Relaxed point defects in K4CaF6 (R-3c)

Each is one defect in a periodic cell, named by the atoms that it adds and removes. Nearby atoms may have rearranged, and its site needn't be the most stable one. Unless it was free, the lattice is the bulk crystal's, which may come from another functional.

F in place of one Ca atom (Ca5F37K24, charge -2, atomic moments summing to 0.9 μB), loosely relaxed in r2SCAN:
66
Lattice="5.1603 8.9379 0 10.3206 0 0 0 0 -12.7761" pbc="T T T"
F 9.232 4.733 -12.065
F 12.203 5.586 -11.882
F 9.828 7.731 -11.917
K 11.631 2.788 -11.821
K 7.046 6.472 -11.765
K 5.221 2.89 -11.651
K 12.422 8.707 -11.651
F 2.084 0.304 -11.316
F 9.074 1.738 -11.283
F 4.523 7.004 -11.186
Ca 10.387 5.973 -10.685
K 10.353 0.077 -9.84
F 6.249 1.481 -9.705
F 3.396 2.765 -9.732
F 5.948 4.57 -9.741
K 8.427 3.367 -9.492
K 3.272 5.592 -9.509
K 9.014 8.93 -9.529
F 8.558 6.237 -9.366
F 10.985 4.276 -9.318
F 11.493 7.363 -9.294
Ca 5.182 2.957 -8.435
F 9.602 1.664 -7.68
F 14.421 7.481 -7.676
F 6.968 8.739 -7.687
K 7.107 0.229 -7.476
K 1.83 2.677 -7.501
K 6.563 6.029 -7.532
K 10.297 5.966 -7.489
F 4.506 1.293 -7.098
F 6.983 3.233 -7.129
F 4.051 4.406 -7.145
Ca 0.006 0.005 -6.37
F 11.335 4.466 -5.671
F 8.473 5.738 -5.639
F 11.004 7.641 -5.643
K 8.939 2.949 -5.261
K 5.193 3.04 -5.272
K 13.68 6.242 -5.273
K 8.388 8.706 -5.269
F 1.088 1.447 -5.057
F 5.882 7.282 -5.059
F 8.527 0.228 -5.049
Ca 10.284 5.95 -4.344
F 4.075 1.593 -3.455
K 6.41 0.113 -3.372
F 6.983 2.746 -3.43
F 4.558 4.672 -3.393
K 1.939 3.302 -3.24
K 7.102 5.648 -3.178
F 12.132 5.955 -3.203
F 9.562 4.379 -2.977
F 9.316 7.47 -3.038
K 15.445 8.885 -2.907
Ca 5.199 2.975 -2.063
F 12.859 7.751 -1.639
F 11.112 1.907 -1.486
F 6.468 7.335 -1.407
K 10.609 6.162 -1.111
K 3.071 0.311 -0.975
K 8.626 2.797 -0.943
F 8.84 0.19 -0.827
F 5.872 1.271 -0.832
F 3.442 3.22 -0.748
F 6.323 4.357 -0.74
K 4.108 5.985 -0.736

K in place of one F atom (Ca6F35K25, charge +2), loosely relaxed in r2SCAN:
66
Lattice="5.1603 8.9379 0 10.3206 0 0 0 0 -12.7761" pbc="T T T"
Ca 15.401 8.934 -12.708
K 7.144 6.176 -12.123
K 11.671 3.109 -11.956
F 9.214 4.524 -11.984
F 12.06 5.74 -11.811
F 9.495 7.595 -11.846
K 4.947 3.079 -11.706
K 12.116 8.711 -11.667
F 4.54 7.102 -11.562
F 9.137 1.468 -11.435
F 1.682 0.278 -11.305
Ca 10.217 5.92 -10.552
F 6.072 1.584 -9.865
K 8.097 3.371 -9.879
F 5.793 4.744 -9.782
F 3.188 2.857 -9.689
K 3.823 0.081 -9.576
K 13.529 5.834 -9.609
K 6.086 7.347 -9.57
K 10.732 1.515 -9.424
F 10.67 4.101 -9.221
F 8.404 6.207 -9.236
F 11.318 7.329 -9.237
Ca 5.101 3.04 -8.503
F 14.425 8.362 -8.235
F 1.769 0.047 -7.706
K 6.838 0.216 -7.446
F 7.068 3.046 -7.303
K 10.252 5.893 -7.348
F 4.406 1.417 -7.149
K 2.14 2.882 -7.111
F 4.221 4.622 -7.146
K 6.73 5.657 -7.131
Ca 5.163 8.84 -6.382
F 11.459 4.564 -5.454
F 10.933 7.635 -5.52
F 8.523 5.59 -5.398
K 5.297 2.98 -5.285
K 8.474 8.715 -5.265
F 8.487 0.208 -5.215
F 0.894 1.52 -5.196
F 5.848 7.201 -5.15
K 8.898 2.961 -5.052
K 13.579 6.215 -5.128
Ca 10.316 5.984 -4.144
F 3.976 1.587 -3.489
F 6.966 2.65 -3.354
F 4.525 4.666 -3.441
K 10.236 0.012 -3.193
K 12.142 3.226 -3.149
K 7.018 5.715 -3.111
K 11.7 8.934 -3.136
F 12.14 6.239 -2.893
F 9.182 7.439 -2.889
F 9.639 4.303 -2.832
Ca 5.114 2.948 -2.125
F 10.985 1.63 -1.299
F 6.213 7.559 -1.338
F 13.625 8.72 -1.273
K 3.222 0.289 -1.055
K 3.721 5.972 -1.077
K 8.415 2.682 -1.05
K 10.377 6.068 -1
F 3.28 3.281 -0.884
F 6.241 4.356 -0.832
F 5.718 1.293 -0.748

K in place of one F atom (Ca6F35K25, charge +1, atomic moments summing to 0.4 μB), loosely relaxed in r2SCAN:
66
Lattice="5.1603 8.9379 0 10.3206 0 0 0 0 -12.7761" pbc="T T T"
Ca 10.258 0.005 -12.687
K 11.623 3.244 -12.073
F 9.199 4.576 -12.031
K 7.111 6.197 -12.028
F 12.043 5.839 -11.911
F 9.525 7.684 -11.933
K 4.994 3.064 -11.709
K 12.17 8.735 -11.654
F 4.416 7.156 -11.548
F 9.269 1.555 -11.438
F 1.732 0.117 -11.343
Ca 10.2 6.015 -10.632
F 6.112 1.579 -9.871
F 5.749 4.725 -9.787
F 3.212 2.781 -9.745
K 8.205 3.342 -9.712
K 3.824 0.032 -9.551
K 11.083 1.687 -9.526
K 13.416 5.679 -9.54
K 5.917 7.36 -9.526
F 10.905 4.28 -9.419
F 8.36 6.233 -9.331
F 11.285 7.388 -9.272
Ca 5.09 3 -8.503
F 14.433 7.4 -7.663
F 6.921 8.902 -7.709
K 6.96 0.196 -7.449
K 10.197 5.841 -7.411
F 4.425 1.327 -7.183
F 6.938 3.167 -7.241
F 4.121 4.436 -7.091
K 6.525 5.756 -7.067
K 2.095 2.77 -6.994
Ca 10.251 0.023 -6.414
F 10.924 7.63 -5.571
F 11.448 4.571 -5.465
F 8.487 5.65 -5.436
K 5.26 2.89 -5.282
K 13.589 6.261 -5.264
K 8.41 8.677 -5.267
K 8.887 2.97 -5.167
F 8.463 0.228 -5.086
F 5.868 7.331 -5.066
F 1.024 1.434 -5.02
Ca 10.309 5.995 -4.194
F 4.509 4.668 -3.488
F 4.002 1.559 -3.437
F 6.975 2.704 -3.36
K 6.548 0.02 -3.155
K 10.229 0.01 -3.159
K 12.159 3.239 -3.17
K 7.001 5.745 -3.145
F 12.132 6.285 -2.935
F 9.166 7.451 -2.933
F 9.661 4.321 -2.846
Ca 5.126 2.99 -2.136
F 11.021 1.641 -1.268
F 6.207 7.54 -1.301
F 13.619 8.773 -1.234
K 3.228 0.301 -1.076
K 8.416 2.709 -1.066
K 3.717 6.023 -1.108
K 10.346 6.126 -1.06
F 3.304 3.331 -0.885
F 5.748 1.33 -0.772
F 6.245 4.403 -0.837

K in place of one Ca atom (Ca5F36K25, charge -1), relaxed in r2SCAN:
66
Lattice="5.1603 8.9379 0 10.3206 0 0 0 0 -12.7761" pbc="T T T"
F 9.181 4.56 -11.969
F 12.1 5.672 -11.971
F 9.679 7.645 -11.969
K 11.723 2.938 -11.75
K 12.234 8.684 -11.751
K 5.161 2.98 -11.675
K 7.004 6.254 -11.749
F 2.002 0.352 -11.316
F 9.012 1.557 -11.318
F 4.465 7.025 -11.32
Ca 10.32 5.959 -10.672
F 6.192 1.499 -9.76
F 3.363 2.826 -9.761
F 5.925 4.613 -9.76
K 5.158 8.935 -9.663
K 8.419 3.297 -9.536
K 13.576 5.643 -9.537
K 8.965 8.937 -9.535
F 10.997 4.276 -9.349
F 8.527 6.214 -9.347
F 11.44 7.385 -9.349
Ca 5.16 2.979 -8.464
F 9.613 1.669 -7.693
F 14.388 7.49 -7.693
F 6.958 8.714 -7.693
K 7.052 0.244 -7.479
K 1.844 2.707 -7.48
K 6.583 5.984 -7.479
K 10.321 5.958 -7.484
F 4.461 1.301 -7.16
F 6.964 3.213 -7.16
F 4.054 4.423 -7.161
Ca 5.16 8.937 -6.388
F 11.422 4.511 -5.614
F 8.517 5.727 -5.616
F 11.023 7.634 -5.616
K 5.16 2.979 -5.291
K 8.898 2.953 -5.296
K 13.635 6.229 -5.296
K 8.429 8.692 -5.297
F 8.523 0.224 -5.083
F 1.093 1.446 -5.084
F 5.866 7.266 -5.083
Ca 10.32 5.958 -4.311
F 4.042 1.552 -3.427
F 6.954 2.723 -3.428
F 4.484 4.661 -3.426
K 6.516 0 -3.241
K 1.904 3.293 -3.239
K 7.062 5.64 -3.24
K 0.001 0.001 -3.113
F 9.554 4.325 -3.015
F 12.118 6.109 -3.015
F 9.29 7.44 -3.016
Ca 5.161 2.979 -2.104
F 11.012 1.912 -1.457
F 6.473 7.383 -1.459
F 13.48 8.579 -1.46
K 10.318 5.959 -1.1
K 3.249 0.254 -1.024
K 8.476 2.686 -1.025
K 3.755 5.996 -1.024
F 5.807 1.294 -0.806
F 3.38 3.261 -0.804
F 6.297 4.38 -0.806
K -0.001 -0.001 0

Ca in place of one F atom (Ca7F35K24, charge +1), relaxed in r2SCAN:
66
Lattice="5.1603 8.9379 0 10.3206 0 0 0 0 -12.7761" pbc="T T T"
F 9.311 4.488 -12.048
F 9.552 7.545 -11.851
F 12.154 5.621 -11.835
K 4.487 2.885 -11.682
K 11.571 2.911 -11.684
K 7.024 6.24 -11.699
K 12.19 8.559 -11.694
F 9.277 1.369 -11.635
F 1.855 0.237 -11.502
F 4.486 7.214 -11.468
K 7.392 2.977 -11.376
Ca 10.314 5.879 -10.609
F 5.907 1.431 -9.954
F 5.767 4.537 -9.974
F 3.179 2.772 -9.577
K 5.19 8.908 -9.624
K 3.336 5.73 -9.531
K 8.849 8.936 -9.535
F 11.404 7.356 -9.359
F 10.916 4.223 -9.198
F 8.585 5.704 -9.117
Ca 5.146 2.963 -8.517
Ca 8.94 3.483 -8.434
F 14.391 7.509 -7.665
F 6.985 8.658 -7.684
K 6.974 0.158 -7.443
K 6.549 6.006 -7.357
F 7.051 3.3 -7.302
K 10.554 6.112 -7.324
K 2.105 2.745 -7.18
F 4.232 4.471 -7.153
F 4.54 1.317 -7.141
Ca 10.338 0.047 -6.404
F 8.646 5.611 -5.555
F 11.604 4.6 -5.478
F 11.036 7.732 -5.449
K 5.342 2.985 -5.28
K 8.483 8.695 -5.264
K 13.745 6.23 -5.223
F 5.949 7.272 -5.121
F 8.577 0.24 -5.042
F 1.139 1.403 -5.017
K 9.052 2.913 -4.929
Ca 10.411 5.993 -4.201
F 4.187 1.528 -3.409
F 4.616 4.672 -3.382
F 7.03 2.758 -3.312
K 6.624 0.016 -3.161
K 1.952 3.203 -3.226
K 7.125 5.676 -3.186
K 5.226 8.771 -3.197
F 9.772 4.324 -2.863
F 12.216 6.266 -2.919
F 9.247 7.389 -2.909
Ca 5.197 2.979 -2.046
F 11.106 1.548 -1.366
K 8.683 2.597 -1.297
F 6.33 7.359 -1.294
F 13.71 8.664 -1.31
K 3.315 0.21 -1.094
F 3.237 3.255 -0.978
K 3.753 5.924 -1.042
K 10.452 6.025 -1.024
F 5.853 1.361 -0.622
F 6.226 4.299 -0.57
Ca 5.227 8.829 -0.046

Ca in place of one F atom (Ca7F35K24, charge -1, atomic moments summing to 0.9 μB), loosely relaxed in r2SCAN:
66
Lattice="5.1603 8.9379 0 10.3206 0 0 0 0 -12.7761" pbc="T T T"
F 9.265 4.511 -12.126
F 9.556 7.543 -11.894
F 9.234 1.342 -11.812
F 12.132 5.521 -11.812
K 4.371 2.993 -11.701
K 7.011 6.201 -11.654
K 12.163 8.582 -11.664
F 1.821 0.222 -11.513
K 11.444 2.855 -11.46
F 4.442 7.179 -11.526
K 7.341 2.919 -11.406
Ca 10.26 5.87 -10.615
F 5.634 1.39 -10.155
F 5.631 4.587 -10.043
K 15.414 8.878 -9.626
F 3.162 2.831 -9.549
K 13.594 5.704 -9.477
K 8.764 8.883 -9.521
F 11.405 7.34 -9.389
F 8.548 5.979 -9.171
F 10.91 4.327 -9.139
Ca 5.228 2.937 -8.582
Ca 8.936 3.479 -8.301
F 14.396 7.464 -7.611
F 7.006 8.613 -7.624
K 7.011 0.16 -7.478
K 6.537 6.01 -7.374
K 10.47 6.165 -7.316
F 4.568 1.304 -7.176
K 2.077 2.787 -7.189
F 6.992 3.377 -7.179
F 4.242 4.433 -7.188
Ca 10.353 0.062 -6.4
F 8.616 5.845 -5.454
F 11.696 4.669 -5.442
F 11.075 7.77 -5.43
K 5.287 2.979 -5.295
K 13.782 6.248 -5.251
K 8.494 8.669 -5.288
F 5.947 7.231 -5.109
F 8.609 0.16 -4.97
F 1.201 1.348 -4.946
K 9.058 2.855 -4.886
Ca 10.443 6.019 -4.206
F 4.187 1.516 -3.41
F 4.61 4.677 -3.388
F 7.009 2.779 -3.303
K 1.942 3.196 -3.249
K 7.145 5.673 -3.2
K 5.267 8.703 -3.198
K 6.635 0.02 -3.146
F 9.78 4.352 -2.868
F 12.243 6.262 -2.915
F 9.304 7.416 -2.883
Ca 5.178 2.982 -2.056
F 11.124 1.499 -1.413
F 13.722 8.592 -1.353
K 8.724 2.605 -1.319
F 6.385 7.326 -1.294
K 3.322 0.211 -1.07
F 3.201 3.241 -1.048
K 3.74 5.887 -1.03
K 10.495 6.026 -1.02
F 5.838 1.365 -0.668
F 6.117 4.34 -0.576
Ca 5.231 8.785 -0.079

Ca in place of one K atom (Ca7F36K23, charge +1), relaxed in r2SCAN:
66
Lattice="5.1603 8.9379 0 10.3206 0 0 0 0 -12.7761" pbc="T T T"
Ca 0.002 0.001 -12.756
F 9.254 4.465 -11.953
F 12.151 5.78 -11.954
F 9.563 7.631 -11.953
K 5.164 2.98 -11.716
K 11.779 3.019 -11.694
K 7.053 6.17 -11.693
K 12.142 8.688 -11.694
F 1.625 0.228 -11.177
F 9.314 1.293 -11.176
F 4.548 7.419 -11.176
Ca 10.324 5.959 -10.658
F 6.253 1.534 -9.82
F 3.366 2.758 -9.822
F 5.868 4.648 -9.821
Ca 0.002 0.001 -9.581
K 3.79 0.002 -9.586
K 8.426 3.284 -9.586
K 3.267 5.659 -9.586
F 11.033 4.292 -9.352
F 11.411 7.407 -9.351
F 8.528 6.179 -9.349
Ca 5.162 2.98 -8.513
F 9.708 1.526 -7.997
F 14.469 7.646 -7.997
F 6.789 8.707 -7.998
K 6.982 0.251 -7.478
K 1.891 2.766 -7.478
K 6.618 5.918 -7.478
K 10.325 5.959 -7.455
F 4.404 1.308 -7.218
F 6.99 3.158 -7.216
F 4.093 4.474 -7.218
Ca 0.003 0.001 -6.424
F 11.434 4.512 -5.563
F 8.516 5.721 -5.563
F 11.021 7.643 -5.563
K 5.161 2.979 -5.323
K 8.883 2.992 -5.298
K 13.614 6.194 -5.298
K 8.476 8.692 -5.299
F 5.855 7.269 -5.15
F 8.535 0.236 -5.149
F 1.103 1.431 -5.149
Ca 10.324 5.958 -4.265
F 4.043 1.536 -3.426
F 6.972 2.73 -3.428
F 4.473 4.671 -3.426
K 0.003 0 -3.201
K 6.604 0 -3.199
K 1.863 3.221 -3.198
K 7.023 5.716 -3.197
F 9.634 4.268 -2.968
F 12.134 6.206 -2.969
F 9.204 7.403 -2.969
Ca 5.163 2.98 -2.13
F 11.013 1.668 -1.251
F 13.693 8.701 -1.251
F 6.262 7.505 -1.249
K 3.314 0.249 -1.096
K 8.453 2.744 -1.097
K 3.722 5.946 -1.097
K 10.324 5.959 -1.072
F 5.862 1.295 -0.832
F 3.356 3.218 -0.831
F 6.275 4.426 -0.831

One K vacancy (Ca16F96K63, charge -1), relaxed in r2SCAN:
175
Lattice="-10.3206 5.9586 8.5174 -10.3206 -5.9586 -8.5174 0 -11.9172 8.5174" pbc="T T T"
Ca -10.32 -5.958 -8.374
Ca -15.472 -2.979 -4.26
Ca -5.163 -2.986 -4.259
F -11.512 -7.471 -3.35
F -8.414 -6.237 -3.349
F -11.034 -4.171 -3.35
K -8.923 -8.884 -3.232
K -13.551 -5.704 -3.234
K -8.485 -3.287 -3.233
F -11.439 -10.499 -2.944
F -5.829 -4.658 -2.945
F -13.692 -2.718 -2.946
Ca -10.32 -5.959 -2.281
F -6.962 -9.191 -1.295
F -14.797 -7.25 -1.296
F -9.2 -1.436 -1.296
K -10.315 -11.916 -1.063
K -12.171 -8.669 -1.061
K -7.047 -6.207 -1.06
K -15.481 -2.984 -1.064
K -11.741 -3.001 -1.061
K -5.163 -2.976 -1.063
F -9.633 -7.626 -0.853
F -12.107 -5.72 -0.853
F -9.22 -4.53 -0.854
Ca -15.477 -8.936 0.003
Ca -5.162 -8.937 0.003
Ca -10.319 -0.004 0.003
F -11.44 -13.331 0.818
F -8.519 -12.155 0.828
F -11.012 -10.234 0.833
F -16.586 -4.42 0.828
F -6.271 -4.421 0.833
F -13.676 -3.221 0.832
F -3.374 -3.242 0.818
F -16.146 -1.302 0.818
F -5.854 -1.301 0.828
K -8.476 -9.182 1.043
K -10.32 -5.958 1.014
K -14.033 -5.944 1.042
K -8.45 -2.75 1.042
K -8.922 -14.951 1.101
K -13.613 -11.673 1.074
K -3.724 -5.953 1.075
K -18.807 -2.673 1.101
K -3.23 -0.251 1.101
K -13.622 -0.25 1.074
F -11.506 -16.361 1.217
F -0.717 -1.784 1.217
F -18.736 0.272 1.216
F -5.852 -10.622 1.305
F -13.685 -8.693 1.317
F -16.592 -7.496 1.304
F -6.269 -7.506 1.316
F -11.005 -1.677 1.317
F -8.515 0.243 1.304
Ca -10.324 -11.919 2.131
Ca -15.48 -2.975 2.131
Ca -5.155 -2.982 2.131
F -14.807 -13.207 2.949
F -9.209 -7.398 2.947
F -12.121 -6.201 2.947
F -1.798 -6.22 2.95
F -9.628 -4.278 2.947
F -14.354 1.551 2.949
F -6.956 -15.107 2.952
F -19.925 -4.298 2.953
F -4.079 1.529 2.952
K -12.108 -14.777 3.192
K -7.032 -12.183 3.193
K -15.485 -8.93 3.197
K -11.744 -8.939 3.185
K -5.164 -8.946 3.197
K -17.354 -5.694 3.193
K -7.027 -5.701 3.185
K -12.189 -3.235 3.184
K -1.788 -3.097 3.192
K -17.064 -0.001 3.192
K -10.311 0 3.197
K -6.573 0.001 3.193
F -9.606 -13.578 3.431
F -12.121 -11.657 3.439
F -9.214 -10.474 3.437
F -14.784 -4.659 3.437
F -4.484 -4.669 3.44
F -17.276 -2.769 3.431
F -6.962 -2.743 3.437
F -14.354 -1.55 3.439
F -4.078 -1.53 3.43
Ca -10.32 -5.958 4.243
Ca -0.003 -5.952 4.258
F -16.592 -10.371 5.078
F -6.275 -10.379 5.087
F -13.677 -9.17 5.083
F -3.363 -9.184 5.078
F -16.17 -7.252 5.087
F -5.86 -7.259 5.083
F -11.423 -1.446 5.083
F -8.515 -0.246 5.087
F -11.005 1.679 5.078
K -14.046 -11.926 5.318
K -10.323 -11.944 5.324
K -3.713 -11.931 5.345
K -18.795 -8.694 5.345
K -8.455 -8.691 5.321
K -13.618 -6.208 5.321
K -3.288 -6.201 5.318
K -15.502 -2.964 5.324
K -8.886 -2.977 5.321
K -5.135 -2.968 5.324
K -13.625 0.252 5.318
K -8.451 2.749 5.345
F -16.59 -13.457 5.558
F -6.268 -13.458 5.562
F -11.01 -7.635 5.56
F -0.69 -7.639 5.558
F -18.84 -5.718 5.563
F -8.522 -5.718 5.56
F -11.427 -4.522 5.56
F -5.852 1.301 5.563
F -13.679 3.221 5.557
Ca -15.481 -8.939 6.386
Ca -5.159 -8.938 6.386
Ca -10.32 0.001 6.386
F -1.786 -12.156 7.236
F -12.122 -12.145 7.22
F -19.953 -10.251 7.235
F -9.629 -10.239 7.21
F -14.372 -4.417 7.211
F -4.061 -4.427 7.22
F -6.958 -3.221 7.211
F -14.776 -1.305 7.219
F -9.221 4.53 7.235
K -17.368 -11.673 7.447
K -1.848 -9.205 7.447
K -7.017 -0.241 7.45
K -11.744 3.002 7.447
K -7.019 -11.678 7.45
K -12.186 -9.195 7.451
K -16.923 -5.958 7.451
K -10.32 -5.959 7.455
K -6.583 -5.956 7.452
K -12.19 -2.724 7.452
F -14.78 -10.614 7.685
F -4.479 -10.626 7.681
F -17.283 -8.684 7.681
F -6.96 -8.693 7.692
F -14.368 -7.501 7.692
F -4.058 -7.493 7.684
F -9.631 -1.682 7.692
F -12.122 0.231 7.685
F -9.198 1.434 7.68
F -11.43 -7.396 9.349
F -8.52 -6.201 9.349
F -11.01 -4.279 9.349
K -15.5 -8.954 9.579
K -8.885 -8.943 9.588
K -5.137 -8.947 9.579
K -13.622 -5.709 9.588
K -8.453 -3.224 9.588
K -10.323 0.024 9.579
F -11.419 -10.471 9.826
F -5.862 -4.654 9.827
F -13.678 -2.75 9.827
Ca -10.32 -5.959 10.659
F -6.96 -9.172 11.467
F -14.783 -7.262 11.467
F -9.216 -1.442 11.467
K -12.191 -8.682 11.72
K -7.026 -6.217 11.72
K -11.743 -2.977 11.72
F -9.631 -7.642 11.953
F -12.122 -5.714 11.954
F -9.207 -4.52 11.953
K -10.32 -5.959 13.886
